Relaxed structures: amorphous Ge18Si11As6Te53.3Se11.7

A learned potential made each cell by melting and quenching, and set its density. DFT then relaxed only the atoms.

A cell of the glass (As4Ge14Se9Si9Te42), relaxed in r2SCAN-D3:
78
Lattice="13.8846 0 0 0 13.8846 0 0 0 13.8846" pbc="T T T"
As 11.237 9.291 0.311
Te 4.164 2.423 0.431
Te 8.612 2.529 0.404
Se 9.826 6.254 0.914
Si 9.066 8.422 0.874
Se 12.356 3.611 1.07
Te 12.627 13.422 1.076
Te 7.009 0.387 1.216
Si 2.101 3.491 1.301
Ge 11.076 1.625 1.47
Te 1.943 5.966 1.532
Te 4.33 11.525 1.672
Te 0.453 10.51 1.887
Te 9.054 12.624 2.004
Te 4.079 8.79 2.092
Te 6.426 5.433 2.729
Se 8.236 9.226 2.834
Te 11.7 10.105 2.76
Ge 6.251 7.937 3.302
Te 1.525 2.232 3.47
Te 10.567 1.972 4.024
Te 3.555 12.586 4.069
Ge 1.248 11.324 4.248
Te 12.522 5.523 4.326
Si 9.137 13.755 4.25
As 4.019 3.207 4.637
Se 7.025 0.475 4.966
Ge 0.67 4.16 5.108
Te 6.804 4.39 5.336
Te 2.891 5.463 5.3
Te 13.209 12.619 5.424
Se 9.728 7.215 5.622
Te 6.031 8.395 5.835
Te 1.487 9.339 5.932
Te 9.648 12.021 6.037
Si 7.664 6.585 6.41
Si 11.178 5.62 6.489
Te 4.122 1.578 6.7
Si 7.554 13.153 6.835
Te 0.243 2.611 7.214
Te 10.144 3.449 7.185
Si 0.166 11.016 7.242
Se 5.63 12.027 7.351
Se 12.413 6.268 8.26
Ge 2.602 2.835 8.401
Ge 6.166 4.14 8.425
Se 8.086 0.738 8.511
Te 1.548 12.361 8.843
Te 3.684 5.14 8.948
Te 7.487 6.415 8.885
Te 12.394 10.066 8.859
Ge 12.189 3.862 8.971
Te 11.695 0.234 9.076
Te 8.611 10.354 9.091
Ge 6.142 11.118 9.524
Ge 5.564 0.741 9.613
Te 4.536 9.082 9.696
As 13.14 12.253 10.237
Ge 9.403 13.287 10.253
Te 2.673 1.376 10.571
Te 6.442 2.975 11.02
Se 10.452 7.635 11.292
Te 10.447 4.071 11.493
Ge 9.062 9.564 11.55
Te 6.079 12.777 11.512
Ge 8.882 1.924 11.686
Te 0.601 4.453 11.736
Ge 3.544 3.702 11.836
Te 0.269 7.725 12.049
Te 3.854 9.576 12.302
Te 1.243 10.353 12.301
Te 6.822 6.403 12.472
Si 9.346 6.075 12.558
Ge 2.457 6.371 12.737
Te 10.488 11.42 12.71
Te 0.289 0.568 12.891
As 7.3 8.875 13.154
Si 0.31 2.966 13.766

A cell of the glass (As6Ge14Se9Si8Te42), relaxed in r2SCAN-D3:
79
Lattice="13.9337 0 0 0 13.9337 0 0 0 13.9337" pbc="T T T"
Te 10.072 2.87 0.126
Te 4.106 13.616 0.161
Te 6.385 3.375 0.347
Ge 4.02 4.373 0.286
Te 9.188 10.28 0.317
Te 10.98 6.841 0.643
Te 8.075 0.082 0.975
Si 7.283 11.649 1.24
Te 11.837 0.457 1.423
Ge 8.705 7.925 1.493
As 5.79 1.142 1.663
Te 2.046 8.706 1.803
Ge 10.454 4.71 2.048
Te 13.883 12.593 2.246
Te 1.586 2.123 2.385
Ge 2.74 4.466 2.435
Te 5.613 7.486 2.524
Te 0.908 6.363 2.595
Se 12.249 3.995 3.48
Te 8.317 4.325 3.627
Te 7.16 11.224 3.727
Ge 3.783 8.816 3.793
Te 11.234 1.696 3.86
Te 9.568 8.187 4.133
Te 3.316 13.096 4.159
Ge 7.465 6.728 4.283
Te 4.443 4.063 4.382
Ge 4.745 11.008 4.552
Te 10.725 11.978 4.675
Si 13.234 12.385 4.676
Se 0.44 10.645 5.519
Te 2.633 7.785 5.854
Te 0.076 0.433 6.028
Si 4.209 5.869 6.152
Te 12.072 7.282 6.288
Te 4.16 1.122 6.379
Ge 1.935 12.45 6.51
Te 6.557 6.649 6.755
Se 1.068 4.244 7.02
Te 5.244 10.697 7.109
Ge 9.761 8.296 7.161
Te 10.19 11.115 7.275
Se 7.59 0.118 7.407
Te 11.261 2.547 7.377
Te 8.965 4.098 7.484
Ge 5.384 13.225 7.817
Si 3.173 4.696 7.887
As 13.73 8.055 8.121
Ge 12.584 12.121 8.432
Te 4.728 2.928 8.647
Si 0.541 5.831 8.589
Te 1.641 10.666 9.168
Te 11.171 0.574 9.381
Ge 8.543 0.221 9.56
Se 2.576 6.083 9.614
Se 12.755 5.06 9.859
Ge 12.422 7.423 10.12
Te 9.866 7.861 10.051
Te 9.013 4.686 10.218
Te 0.855 1.066 10.388
Te 5.507 9.292 10.569
Te 4.803 13.578 10.611
Ge 2.165 12.753 10.672
Se 12.049 11.288 10.769
Te 8.519 11.959 11.016
Te 7.744 2.097 11.112
Te 6.235 5.574 11.072
Si 0.17 10.471 11.241
Si 6.097 11.53 11.618
Te 13.856 8.175 12.207
As 12.079 3.008 12.293
As 6.502 7.754 12.474
Se 2.952 2.859 12.668
Se 1.473 11.704 12.717
As 13.556 0.971 12.832
Te 4.077 6.669 12.852
Te 13.577 4.676 13.677
Si 1.036 2.593 13.885
As 5.285 11.298 13.903

A cell of the glass (As4Ge15Se10Si9Te43), relaxed in r2SCAN-D3:
81
Lattice="14.0559 0 0 0 14.0559 0 0 0 14.0559" pbc="T T T"
Te 4.433 3.337 0.35
As 1.798 3.353 0.47
Ge 8.788 6.87 0.605
Si 4.083 0.929 1.027
As 1.687 0.954 1.136
Se 13.98 8.44 1.342
Te 11.118 0.256 1.773
Te 10.886 5.862 1.818
Si 9.834 3.565 1.895
Te 7.329 3.89 2.032
Te 4.148 11.411 2.129
Te 7.161 8.167 2.228
Te 7.704 13.493 2.411
Se 10.705 9.586 2.605
Si 1.925 4.248 2.661
Te 3.008 6.511 2.692
Se 13.659 11.843 2.799
Ge 5.078 13.749 2.912
Si 12.956 9.698 2.951
Si 0.604 7.143 3.121
Te 13.673 4.839 3.527
As 10.761 2.108 3.578
Ge 8.6 1.13 4.27
Te 3.162 2.823 4.331
Te 4.57 9.791 4.343
Ge 10.061 10.858 4.541
Te 11.954 12.784 4.505
Te 8.372 7.044 4.61
Te 7.05 3.152 4.714
Te 0.739 1.563 4.88
Te 13.831 8.551 5.037
Ge 7.73 11.86 5.123
Te 4.712 13.84 5.613
Se 9.03 13.791 6.17
Ge 3.902 11.346 6.306
Te 10.433 4.11 6.359
Ge 2.128 0.113 6.486
Te 10.584 9.423 6.637
Te 6.668 6.733 6.699
Te 1.322 11.724 6.665
Te 7.833 9.99 7.372
Te 12.227 5.733 7.63
Te 12.582 0.781 7.677
Te 2.318 5.075 7.85
Te 6.349 3.966 7.907
Ge 8.848 4.382 8.425
Te 2.583 1.707 8.549
Te 2.181 7.8 8.451
Te 5.01 10.89 8.523
Si 0.059 4.624 8.931
Ge 10.399 0.161 9.106
Ge 0.069 2.19 9.225
Ge 8.36 11.925 9.326
Te 8.994 6.903 9.355
Se 10.654 10.82 9.841
Se 12.961 8.018 10.103
Te 9.58 2.567 10.313
Se 5.119 6.109 10.422
Te 0.272 11.884 10.375
Si 3.343 7.462 10.685
Te 6.859 1.988 10.849
Si 13.864 6.012 10.832
Ge 12 13.12 10.855
Ge 10.973 7.07 11.074
Te 3.857 0.348 11.418
Te 4.061 9.702 11.602
Te 13.585 1.555 11.736
Se 7.618 11.173 11.655
Ge 6.665 7.521 11.781
Se 12.043 5.135 11.969
Si 9.803 10.869 11.952
Te 1.755 6.351 12.37
Ge 1.597 0.26 12.83
Te 7.796 5.25 12.955
Te 0.906 11.846 13.009
Se 11.132 12.379 13.042
Te 10.462 8.638 13.202
Te 7.304 0.767 13.447
As 4.997 13.377 13.559
Te 4.928 8.28 13.831
Te 10.356 2.209 13.891

A cell of the glass (As4Ge14Se9Si9Te42), relaxed in r2SCAN-D3:
78
Lattice="13.8846 0 0 0 13.8846 0 0 0 13.8846" pbc="T T T"
Ge 3.338 2.418 0.111
Si 1.199 5.824 0.418
Se 3.513 11.302 0.731
Se 12.982 5.192 1.088
Te 1.349 8.187 1.257
Te 5.176 1.045 1.458
Te 3.011 4.53 1.618
Te 7.407 10.56 1.77
Te 10.799 8.813 1.882
Si 1.312 0.062 2.235
Te 7.333 6.035 2.184
Ge 12.981 7.327 2.204
Ge 3.574 13.019 2.319
Te 13.562 12.042 2.366
Te 10.325 0.618 3.021
Te 9.486 4.436 2.968
As 4.368 8.074 3.021
Te 0.595 2.048 3.595
Si 5.802 9.896 3.552
Te 7.876 13.558 3.798
Si 6.163 7.056 4.144
Te 5.185 3.106 4.178
Ge 12.114 13.064 4.307
Te 4.659 12.032 4.529
Ge 13.713 7.369 4.587
Te 1.114 9.577 4.86
Te 1.895 5.7 4.975
Ge 7.256 1.864 5.226
Se 7.068 8.876 5.241
Ge 3.325 8.078 5.441
Te 11.29 10.892 5.534
Te 9.083 3.743 5.565
Te 13.715 0.633 5.825
Te 5.412 5.334 5.874
Te 12.595 4.12 6.364
Te 11.897 6.788 6.368
Se 10.074 0.339 7.386
As 0.96 5.013 7.42
Te 2.447 12.631 7.466
Te 2.252 2.702 7.577
Si 10.274 11.933 7.567
Te 6.248 1.372 7.651
Te 7.859 11.239 7.927
Si 8.046 13.706 8.293
Te 3.91 10.541 8.486
Te 0.649 8.703 8.615
Te 4.043 6.59 9.051
Te 9.973 8.036 9.241
Te 6.43 5.075 9.327
Se 11.668 11.411 9.315
Te 9.246 3.588 9.422
Te 0.603 1.74 9.624
Ge 2.257 13.618 9.856
Ge 12.501 7.895 10.051
Si 2.128 10.037 10.231
Se 12.49 5.511 10.418
Ge 10.156 5.814 10.558
Te 8.224 13.587 10.892
Te 4.525 0.377 11.076
Se 1.221 11.93 11.19
Ge 10.36 11.923 11.293
As 3.672 2.82 11.547
Si 3.624 6.89 11.514
Ge 9.195 2.123 11.565
Ge 5.749 4.188 11.707
Te 1.565 5.451 11.826
Te 5.586 9.842 11.862
As 3.125 9.085 12.209
Te 12.848 9.159 12.296
Te 11.634 1.803 12.449
Se 9.07 10.18 12.388
Se 5.345 6.253 12.855
Te 9.534 6.345 13.051
Si 10.596 8.642 13.24
Te 7.605 3.203 13.285
Te 11.282 13.163 13.392
Ge 5.758 11.82 13.73
Te 1.187 0.962 13.756

A cell of the glass (As6Ge14Se9Si9Te42), relaxed in r2SCAN-D3:
80
Lattice="13.9789 0 0 0 13.9789 0 0 0 13.9789" pbc="T T T"
Ge 0.429 11.059 0.025
Ge 12.251 0.197 0.068
Te 6.995 8.537 0.157
Te 9.499 7.466 0.548
Ge 10.964 9.613 0.472
Te 9.435 11.722 0.478
Ge 6.418 0.665 0.683
Te 8.44 3.739 0.734
Se 4.65 2.266 0.75
Ge 5.896 4.223 1.213
Se 12.366 5.858 1.416
Te 5.383 12.377 1.36
Te 1.975 7.483 1.828
Te 8.469 1.38 2.105
Si 12.966 2.431 2.157
As 1.14 3.462 2.293
Se 13.17 0.193 2.386
Si 0.383 5.746 2.6
Te 12.412 9.744 2.608
Te 8.496 10.571 3.471
Te 5.13 5.083 3.554
Si 11.69 5.397 3.567
Se 11.442 3.11 3.774
Te 4.896 8.834 3.852
Te 1.953 11.31 3.92
Si 10.487 9.15 4.141
Se 5.397 1.013 4.178
Ge 2.291 8.598 4.281
Te 9.683 6.669 4.364
Se 13.56 6.097 4.726
As 3.077 0.737 4.826
Te 1.874 3.132 4.822
Si 5.93 3.102 4.934
Se 8.184 3.205 5.195
Te 4.952 11.214 5.301
Te 7.528 10.144 6.085
Te 13.106 13.925 6.073
Te 11.374 9.907 6.342
Te 1.298 12.015 6.541
Ge 13.891 2.478 6.851
Te 1.338 8.786 7.008
Te 9.486 0.076 7.109
Ge 3.657 1.08 7.231
Te 4.813 3.432 7.154
Te 6.706 6.448 7.247
Ge 8.286 4.387 7.269
Te 10.826 4.809 7.435
Te 2.468 6.295 7.648
Ge 9.471 11.34 7.617
Te 5.341 13.428 8.339
Si 11.679 13.812 8.259
Te 5.121 9.566 8.623
Te 1.607 1.449 8.733
As 7.919 2.676 9.041
As 3.555 11.566 9.242
Se 12.286 11.826 9.16
Ge 10.264 3.412 9.549
Ge 6.805 6.653 9.852
Te 1.309 9.328 9.886
Si 2.715 7.22 9.997
Te 12.078 1.584 10.055
Te 4.092 3.506 10.402
Te 9.263 7.365 10.536
Te 8.7 10.631 10.514
As 4.895 8.039 10.766
Te 6.793 4.195 10.969
Ge 11.027 11.934 11.379
Te 10.215 4.986 11.636
Ge 3.917 11.787 11.725
Te 1.359 6.037 11.766
Te 7.048 0.259 12.174
Te 2.94 0.152 12.321
Te 12.509 9.701 12.338
Te 0.342 13.202 12.312
As 2.985 4.193 12.707
Si 7.793 10.56 12.868
Si 6.002 12.042 12.896
Te 2.749 9.968 13.18
Te 4.861 5.904 13.445
Se 12.347 2.673 13.962

A cell of the glass (As4Ge15Se10Si9Te43), relaxed in r2SCAN-D3:
81
Lattice="14.0559 0 0 0 14.0559 0 0 0 14.0559" pbc="T T T"
Te 7.341 6.053 0.037
Se 7.751 1.708 0.157
Ge 3.172 9.962 0.376
Te 5.281 11.741 0.578
Te 0.01 3.307 0.719
Se 9.436 11.138 0.712
As 10.098 13.518 0.824
Ge 13.404 11.319 1.093
Te 3.88 1.631 1.42
Si 6.617 8.057 1.362
Te 1.784 11.731 1.944
Te 12.494 13.576 1.918
Te 4.101 4.388 2.045
Te 4.391 7.704 2.365
Ge 1.174 4.81 2.55
Te 12.442 9.413 2.723
Te 8.713 8.069 2.905
Ge 9.931 10.387 2.905
Te 8.942 3.833 3.248
Te 7.282 0.134 3.268
Te 9.77 1.281 3.823
Te 0.803 2.49 4.007
Te 3.54 13.611 4.421
Ge 0.35 10.558 4.474
Se 1.666 8.492 4.561
Te 6.091 5.679 4.896
Te 12.674 5.825 4.938
Se 9.951 11.852 4.851
Te 6.237 10.534 4.98
Si 7.748 12.545 5.135
Te 4.079 2.106 5.362
Si 7.811 3.891 5.501
Si 0.186 4.035 5.821
Si 0.564 7.094 5.935
Se 13.746 13.856 5.878
Ge 6.538 1.984 6.332
Se 1.984 5.365 6.441
Te 2.989 11.787 6.402
Te 9.657 8.139 6.831
Te 12.758 10.269 6.84
Ge 7.225 9.056 6.94
Te 9.662 4.184 7.113
Te 5.418 7.176 7.068
Te 7.571 13.817 7.313
Ge 0.474 12.166 7.511
Se 13.261 3.066 7.648
Si 0.223 1.028 7.714
Te 13.962 8.186 8.135
Te 2.741 1.132 8.3
Te 5.721 3.285 8.44
As 10.024 9.417 9.134
Ge 8.104 3.985 9.159
Te 7.622 10.426 9.176
Te 13.447 13.614 9.558
Te 2.155 10.763 9.799
Te 11.629 5.575 9.987
Te 2.722 6.073 10.142
Ge 2.959 13.283 10.108
Te 7.467 6.244 10.266
Te 9.222 2.031 10.465
Ge 9.796 7.351 10.541
Se 5.376 13.142 10.586
Te 1.173 4.036 11.101
Te 8.596 12.24 11.659
Te 4.935 8.798 11.915
Se 5.077 3.258 12.123
Te 10.795 13.695 12.379
Ge 1.847 11.124 12.456
As 8.58 3.381 12.586
Ge 11.713 5.469 12.582
Ge 3.472 6.719 12.562
Te 13.34 10.753 12.631
Te 2.265 13.883 12.636
Si 4.829 13.569 12.733
Si 0.018 5.119 13.073
Te 10.482 7.729 13.065
Si 5.559 1.596 13.618
As 6.761 9.697 13.614
Se 10.723 3.54 13.705
Ge 4.937 5.068 13.701
Te 1.236 7.167 13.892
